Relaxed structures: P-3m1 PtSe2(0001) on Fd-3m ScNi2(111)

7 cells of PtSe2(0001) on 4 of ScNi2(111), with [1-540] along [10-1]; the film is strained by −2.0% and −2.0% in the plane and +3.4% along its normal. The learned potential PET-MAD placed the film on the substrate, for up to three pairs of terminations. DFT then relaxed up to 6 Å on each side of the interface, with the rest of the substrate held and the rest of the film rigid, and the same atoms of each slab alone.

The interface (48 Ni, 21 Pt, 24 Sc and 42 Se atoms), relaxed in r2SCAN+rVV10:
135
Lattice="9.67 0 0 -4.835 8.3745 0 0 0 40.32" pbc="T T F"
Ni 2.416 0.017 7.213
Ni 7.251 0.017 7.213
Ni 1.224 2.081 7.214
Ni 3.608 2.082 7.214
Ni 6.059 2.081 7.214
Ni 8.443 2.082 7.214
Ni -0.002 4.204 7.213
Ni 4.833 4.204 7.213
Ni -1.194 6.269 7.214
Ni 1.191 6.269 7.214
Ni 3.641 6.269 7.214
Ni 6.026 6.269 7.214
Sc 2.416 4.185 8.337
Sc 7.251 4.185 8.337
Sc -0.001 8.372 8.337
Sc 4.834 8.372 8.337
Ni -0.001 2.79 9.088
Ni 4.834 2.79 9.088
Ni -2.418 6.978 9.088
Ni 2.417 6.978 9.088
Sc 2.417 1.394 9.512
Sc 7.252 1.394 9.512
Sc 0 5.581 9.512
Sc 4.835 5.581 9.512
Ni 0.002 1.39 11.017
Ni 4.837 1.39 11.017
Ni -1.212 3.491 11.018
Ni 1.214 3.492 11.015
Ni 3.624 3.491 11.018
Ni 6.049 3.492 11.015
Ni -2.416 5.577 11.017
Ni 2.419 5.577 11.017
Ni -3.629 7.679 11.018
Ni -1.203 7.679 11.015
Ni 1.206 7.679 11.018
Ni 3.632 7.679 11.015
Sc 7.128 1.409 12.497
Sc 2.492 1.456 12.511
Sc 4.787 5.489 12.485
Sc 0.001 5.584 12.506
Ni 9.646 0.001 12.931
Ni 7.232 4.18 12.941
Ni 4.835 0.002 12.961
Ni 2.413 4.21 12.996
Sc -2.484 7.016 13.439
Sc -0.042 2.753 13.492
Sc 2.423 7.007 13.566
Sc 4.8 2.813 14.063
Ni 7.328 2.706 14.82
Ni 5.977 4.992 14.803
Ni 3.535 0.643 14.861
Ni 1.15 0.688 14.91
Ni 8.47 0.661 14.919
Ni 2.276 2.8 14.907
Ni -1.316 4.859 14.911
Ni 1.098 4.869 14.909
Ni -0.104 6.923 14.854
Ni 4.783 7.003 14.91
Ni 6.064 0.58 14.955
Ni 3.504 4.965 15.044
Sc -2.268 7.07 16.475
Sc 0.125 2.953 16.581
Sc 2.037 6.708 16.65
Ni 7.348 1.289 16.847
Ni 2.378 1.359 16.794
Ni 4.904 5.746 16.799
Se 4.944 1.684 16.876
Ni -0.308 5.553 16.91
Sc 6.69 3.877 16.965
Sc 9.569 0.012 17.476
Sc 3.483 3.696 17.822
Se 1.169 4.574 18.429
Se -0.641 7.271 18.625
Se 8.003 2.376 18.788
Se 1.784 1.396 18.942
Se 5.786 5.608 18.87
Se 2.87 7.422 19.077
Sc -1.143 4.864 19.658
Sc 5.819 0.988 19.765
Pt -2.675 7.474 20.154
Pt 3.506 2.682 20.37
Pt 3.906 5.606 20.572
Se 3.519 0.506 21.675
Pt -0.541 1.454 21.764
Pt 7.15 3.436 21.813
Se 5.112 7.61 21.802
Pt 0.665 7.539 21.853
Se 4.793 3.846 22.011
Pt 0.1 4.738 21.996
Se -2.061 5.77 22.118
Se 1.396 2.733 22.211
Se 2.242 5.849 22.367
Se 6.909 1.054 22.47
Se 1.643 0.474 25.27
Se 5.096 1.67 25.27
Se -1.12 2.866 25.27
Se 2.333 4.063 25.27
Se 5.787 5.259 25.27
Se -0.429 6.455 25.27
Se 3.024 7.652 25.27
Pt -0.431 0.874 26.62
Pt 3.023 2.07 26.62
Pt 6.477 3.266 26.62
Pt 0.26 4.463 26.62
Pt 3.714 5.659 26.62
Pt -2.503 6.855 26.62
Pt 0.951 8.052 26.62
Se 3.713 0.077 27.97
Se 7.167 1.273 27.97
Se 0.95 2.469 27.97
Se 4.404 3.666 27.97
Se -1.813 4.862 27.97
Se 1.641 6.058 27.97
Se 5.095 7.255 27.97
Se 1.649 0.471 30.733
Se 5.103 1.668 30.733
Se -1.114 2.864 30.733
Se 2.34 4.06 30.733
Se 5.793 5.257 30.733
Se -0.423 6.453 30.733
Se 3.03 7.649 30.733
Pt -0.422 0.871 32.063
Pt 3.032 2.067 32.063
Pt 6.485 3.264 32.063
Pt 0.269 4.46 32.063
Pt 3.722 5.657 32.063
Pt -2.494 6.853 32.063
Pt 0.959 8.049 32.063
Se 3.722 0.074 33.416
Se 7.176 1.27 33.416
Se 0.959 2.467 33.416
Se 4.413 3.663 33.416
Se -1.804 4.859 33.416
Se 1.65 6.056 33.416
Se 5.104 7.252 33.416

The strained slab of P-3m1 PtSe2(0001) alone (21 Pt and 42 Se atoms), relaxed in r2SCAN+rVV10:
63
Lattice="9.67 0 0 -4.835 8.3745 0 0 0 26.88" pbc="T T F"
Se 0.817 0.587 6.643
Se 4.272 1.783 6.642
Se 7.726 2.98 6.643
Se 1.509 4.175 6.643
Se 4.962 5.371 6.643
Se -1.256 6.567 6.642
Se 2.198 7.765 6.644
Pt 8.416 0.985 7.997
Pt 2.2 2.181 7.997
Pt 5.653 3.378 7.997
Pt -0.563 4.574 7.996
Pt 2.89 5.77 7.997
Pt -3.326 6.967 7.996
Pt 0.126 8.163 7.996
Se 2.889 0.187 9.33
Se 6.342 1.383 9.329
Se 0.126 2.58 9.329
Se 3.58 3.776 9.329
Se -2.636 4.973 9.329
Se 0.817 6.169 9.329
Se 4.27 7.367 9.327
Se 0.814 0.593 12.093
Se 4.267 1.789 12.093
Se 7.721 2.986 12.093
Se 1.504 4.182 12.093
Se 4.958 5.378 12.093
Se -1.258 6.575 12.093
Se 2.195 7.771 12.093
Pt 8.411 0.993 13.443
Pt 2.194 2.189 13.443
Pt 5.648 3.386 13.443
Pt -0.569 4.582 13.443
Pt 2.885 5.778 13.443
Pt -3.332 6.975 13.443
Pt 0.122 8.171 13.443
Se 2.884 0.196 14.792
Se 6.338 1.392 14.792
Se 0.121 2.589 14.792
Se 3.575 3.785 14.792
Se -2.642 4.981 14.792
Se 0.812 6.178 14.792
Se 4.266 7.374 14.792
Se 0.82 0.591 17.555
Se 4.274 1.787 17.555
Se 7.727 2.983 17.555
Se 1.511 4.18 17.555
Se 4.964 5.376 17.555
Se -1.252 6.572 17.555
Se 2.201 7.769 17.555
Pt 8.419 0.99 18.886
Pt 2.203 2.187 18.886
Pt 5.656 3.383 18.886
Pt -0.56 4.58 18.886
Pt 2.893 5.776 18.886
Pt -3.323 6.972 18.886
Pt 0.13 8.169 18.886
Se 2.893 0.194 20.238
Se 6.347 1.39 20.238
Se 0.13 2.586 20.238
Se 3.584 3.783 20.238
Se -2.633 4.979 20.238
Se 0.821 6.175 20.238
Se 4.275 7.372 20.238

The interface (48 Ni, 21 Pt, 24 Sc and 42 Se atoms), relaxed in r2SCAN+rVV10:
135
Lattice="9.67 0 0 -4.835 8.3745 0 0 0 40.32" pbc="T T F"
Sc 2.419 4.183 7.23
Sc 7.254 4.183 7.23
Sc 0.002 8.37 7.23
Sc 4.837 8.37 7.23
Ni 0.003 2.789 7.721
Ni 4.838 2.789 7.721
Ni -2.415 6.976 7.721
Ni 2.42 6.976 7.721
Sc 2.422 1.393 8.296
Sc 7.257 1.393 8.296
Sc 0.004 5.581 8.296
Sc 4.839 5.581 8.296
Ni 0.001 1.389 9.667
Ni 4.835 1.389 9.667
Ni -1.213 3.49 9.667
Ni 1.21 3.489 9.666
Ni 3.622 3.49 9.667
Ni 6.045 3.489 9.666
Ni -2.417 5.576 9.667
Ni 2.418 5.576 9.667
Ni -3.631 7.678 9.667
Ni -1.207 7.676 9.666
Ni 1.204 7.678 9.667
Ni 3.628 7.676 9.666
Sc 2.417 1.396 11.21
Sc 7.252 1.396 11.21
Sc 0 5.583 11.21
Sc 4.835 5.583 11.21
Ni -0.001 0.001 11.646
Ni 4.834 0.001 11.646
Ni -2.418 4.188 11.646
Ni 2.417 4.188 11.646
Sc 0 2.792 12.147
Sc 4.835 2.792 12.147
Sc -2.418 6.979 12.147
Sc 2.418 6.979 12.147
Ni 1.198 0.686 13.612
Ni 3.623 0.701 13.621
Ni 6.034 0.699 13.611
Ni 8.465 0.687 13.609
Ni 2.41 2.8 13.619
Ni 7.261 2.8 13.608
Ni -1.205 4.886 13.617
Ni 1.219 4.888 13.614
Ni 3.623 4.873 13.614
Ni 6.059 4.878 13.61
Ni 0 6.994 13.609
Ni 4.837 6.975 13.62
Sc 0.012 2.783 15.112
Sc 4.842 2.793 15.112
Sc -2.408 6.977 15.126
Sc 2.421 6.974 15.119
Ni 7.257 1.39 15.527
Ni 0.019 5.592 15.547
Ni 4.84 5.564 15.545
Ni 2.403 1.397 15.553
Sc 0 0.024 16.317
Sc 2.425 4.179 16.336
Sc 7.242 4.166 16.306
Sc 0.035 8.365 16.321
Ni -1.185 2.084 17.439
Ni 3.626 2.088 17.408
Ni 0.014 4.199 17.405
Ni -3.623 6.296 17.438
Ni 3.636 6.261 17.412
Ni -2.397 8.357 17.447
Ni 6.055 2.108 17.451
Ni -1.224 6.267 17.451
Ni 2.416 8.367 17.457
Ni 1.193 2.049 17.585
Ni 4.897 4.185 17.553
Ni 1.188 6.324 17.553
Se -0.324 1.01 19.39
Se 6.464 3.392 19.412
Se -2.445 6.954 19.414
Se 1.018 8.08 19.386
Se 3.101 2.191 19.596
Se 0.323 4.524 19.606
Se 3.731 5.762 19.603
Pt 7.222 1.369 20.809
Pt 3.772 0.167 20.892
Pt -1.765 4.955 20.894
Pt 5.151 7.355 20.891
Pt 1 2.547 20.952
Pt 4.471 3.768 20.959
Pt 1.682 6.164 20.953
Se 1.698 0.53 22.24
Se 5.187 1.734 22.203
Se -1.111 2.943 22.207
Se 5.872 5.383 22.244
Se -0.416 6.569 22.24
Se 3.082 7.8 22.2
Se 2.382 4.16 22.306
Se -0.373 0.965 24.969
Se 3.081 2.161 24.969
Se 6.535 3.357 24.969
Se 0.318 4.554 24.969
Se 3.772 5.75 24.969
Se -2.445 6.947 24.969
Se 1.009 8.143 24.969
Pt 3.771 0.168 26.319
Pt 7.224 1.365 26.319
Pt 1.008 2.561 26.319
Pt 4.462 3.757 26.319
Pt -1.755 4.954 26.319
Pt 1.699 6.15 26.319
Pt 5.152 7.346 26.319
Se 1.698 0.568 27.668
Se 5.152 1.764 27.668
Se -1.065 2.961 27.668
Se 2.389 4.157 27.668
Se 5.842 5.353 27.668
Se -0.374 6.55 27.668
Se 3.079 7.746 27.668
Se -0.366 0.962 30.431
Se 3.087 2.159 30.431
Se 6.541 3.355 30.431
Se 0.324 4.551 30.431
Se 3.778 5.748 30.431
Se -2.438 6.944 30.431
Se 1.015 8.14 30.431
Pt 3.779 0.166 31.762
Pt 7.233 1.362 31.762
Pt 1.017 2.559 31.762
Pt 4.47 3.755 31.762
Pt -1.746 4.951 31.762
Pt 1.707 6.148 31.762
Pt 5.161 7.344 31.762
Se 1.707 0.565 33.114
Se 5.16 1.762 33.114
Se -1.056 2.958 33.114
Se 2.398 4.154 33.114
Se 5.851 5.351 33.114
Se -0.365 6.547 33.114
Se 3.088 7.743 33.114

The interface (48 Ni, 21 Pt, 24 Sc and 42 Se atoms), relaxed in r2SCAN+rVV10:
135
Lattice="9.67 0 0 -4.835 8.3745 0 0 0 40.32" pbc="T T F"
Ni 0.004 2.793 6.856
Ni 4.839 2.793 6.856
Ni -2.414 6.981 6.856
Ni 2.421 6.981 6.856
Sc 2.422 1.39 7.23
Sc 7.257 1.39 7.23
Sc 0.005 5.577 7.23
Sc 4.84 5.577 7.23
Ni -0.002 1.394 8.737
Ni 4.833 1.394 8.737
Ni -1.208 3.492 8.735
Ni 1.211 3.484 8.737
Ni 3.627 3.492 8.735
Ni 6.046 3.484 8.737
Ni -2.419 5.582 8.737
Ni 2.416 5.582 8.737
Ni -3.625 7.679 8.735
Ni -1.207 7.671 8.737
Ni 1.21 7.679 8.735
Ni 3.628 7.671 8.737
Sc 2.418 1.391 10.183
Sc 7.253 1.391 10.183
Sc 0.001 5.579 10.183
Sc 4.836 5.579 10.183
Ni -2.417 4.186 10.678
Ni 2.418 4.186 10.678
Ni -4.835 8.373 10.678
Ni 0 8.373 10.678
Sc 0 2.788 11.139
Sc 4.835 2.788 11.139
Sc -2.417 6.975 11.139
Sc 2.418 6.975 11.139
Ni 1.214 0.695 12.635
Ni 3.626 0.695 12.631
Ni 6.046 0.701 12.631
Ni 8.468 0.698 12.627
Ni 2.418 2.795 12.626
Ni 7.253 2.79 12.634
Ni -1.209 4.881 12.621
Ni 1.212 4.887 12.635
Ni 3.63 4.885 12.643
Ni 6.043 4.883 12.642
Ni 0.005 6.977 12.632
Ni 4.839 6.975 12.644
Sc 0.009 2.792 14.117
Sc 4.827 2.8 14.088
Sc -2.413 6.964 14.088
Sc 2.432 6.986 14.086
Ni 2.409 1.431 14.586
Ni 7.287 1.387 14.588
Ni -0.027 5.559 14.58
Ni 4.836 5.583 14.628
Sc 4.833 0.008 15.047
Sc 2.428 4.218 15.133
Sc 7.226 4.175 15.126
Sc -4.81 8.353 15.121
Ni 2.483 0.016 16.472
Ni 6.027 2.024 16.482
Ni 8.489 1.996 16.505
Ni 3.682 2.115 16.468
Ni 1.287 2.166 16.508
Ni -0.097 4.217 16.501
Ni 4.868 4.161 16.522
Ni -3.623 6.318 16.524
Ni -1.261 6.307 16.47
Ni 1.158 6.339 16.459
Ni 3.589 6.266 16.524
Ni 2.421 8.319 16.47
Sc 0.011 8.343 18.02
Sc 0.563 0.159 18.106
Sc 7.128 3.628 18.105
Sc 1.958 4.628 18.112
Se 0.008 2.786 18.488
Se 2.764 0.371 19.881
Se 6.17 1.618 19.871
Se 0.672 6.391 19.902
Se 3.518 4.012 20.09
Se -2.859 5.268 20.091
Se 4.078 7.469 20.07
Pt 0.647 0.775 21.281
Pt 7.577 3.221 21.298
Pt 1.37 4.365 21.327
Pt 4.108 1.982 21.379
Pt -1.395 6.776 21.402
Pt 2.04 7.993 21.375
Pt 4.806 5.581 21.531
Se 8.317 1.274 22.562
Se 1.947 2.375 22.579
Se -0.681 4.698 22.601
Se 4.813 0.007 22.694
Se 2.754 6.099 22.846
Se 5.385 3.543 22.851
Se -3.4 7.097 22.857
Se 2.735 0.38 25.389
Se 6.189 1.576 25.389
Se -0.027 2.772 25.389
Se 3.426 3.969 25.389
Se -2.79 5.165 25.389
Se 0.663 6.362 25.389
Se 4.117 7.558 25.389
Pt 0.662 0.78 26.739
Pt 4.116 1.976 26.739
Pt 7.569 3.172 26.739
Pt 1.353 4.369 26.739
Pt 4.807 5.565 26.739
Pt -1.41 6.762 26.739
Pt 2.044 7.958 26.739
Se 8.26 1.179 28.088
Se 2.043 2.376 28.088
Se 5.497 3.572 28.088
Se -0.72 4.768 28.088
Se 2.734 5.965 28.088
Se -3.483 7.161 28.088
Se -0.029 8.357 28.088
Se 2.742 0.377 30.851
Se 6.195 1.574 30.851
Se -0.021 2.77 30.851
Se 3.433 3.966 30.851
Se -2.784 5.163 30.851
Se 0.67 6.359 30.851
Se 4.123 7.556 30.851
Pt 0.671 0.777 32.182
Pt 4.124 1.974 32.182
Pt 7.578 3.17 32.182
Pt 1.362 4.366 32.182
Pt 4.815 5.563 32.182
Pt -1.401 6.759 32.182
Pt 2.052 7.955 32.182
Se 8.268 1.177 33.534
Se 2.052 2.373 33.534
Se 5.506 3.569 33.534
Se -0.711 4.766 33.534
Se 2.743 5.962 33.534
Se -3.474 7.158 33.534
Se -0.02 8.355 33.534
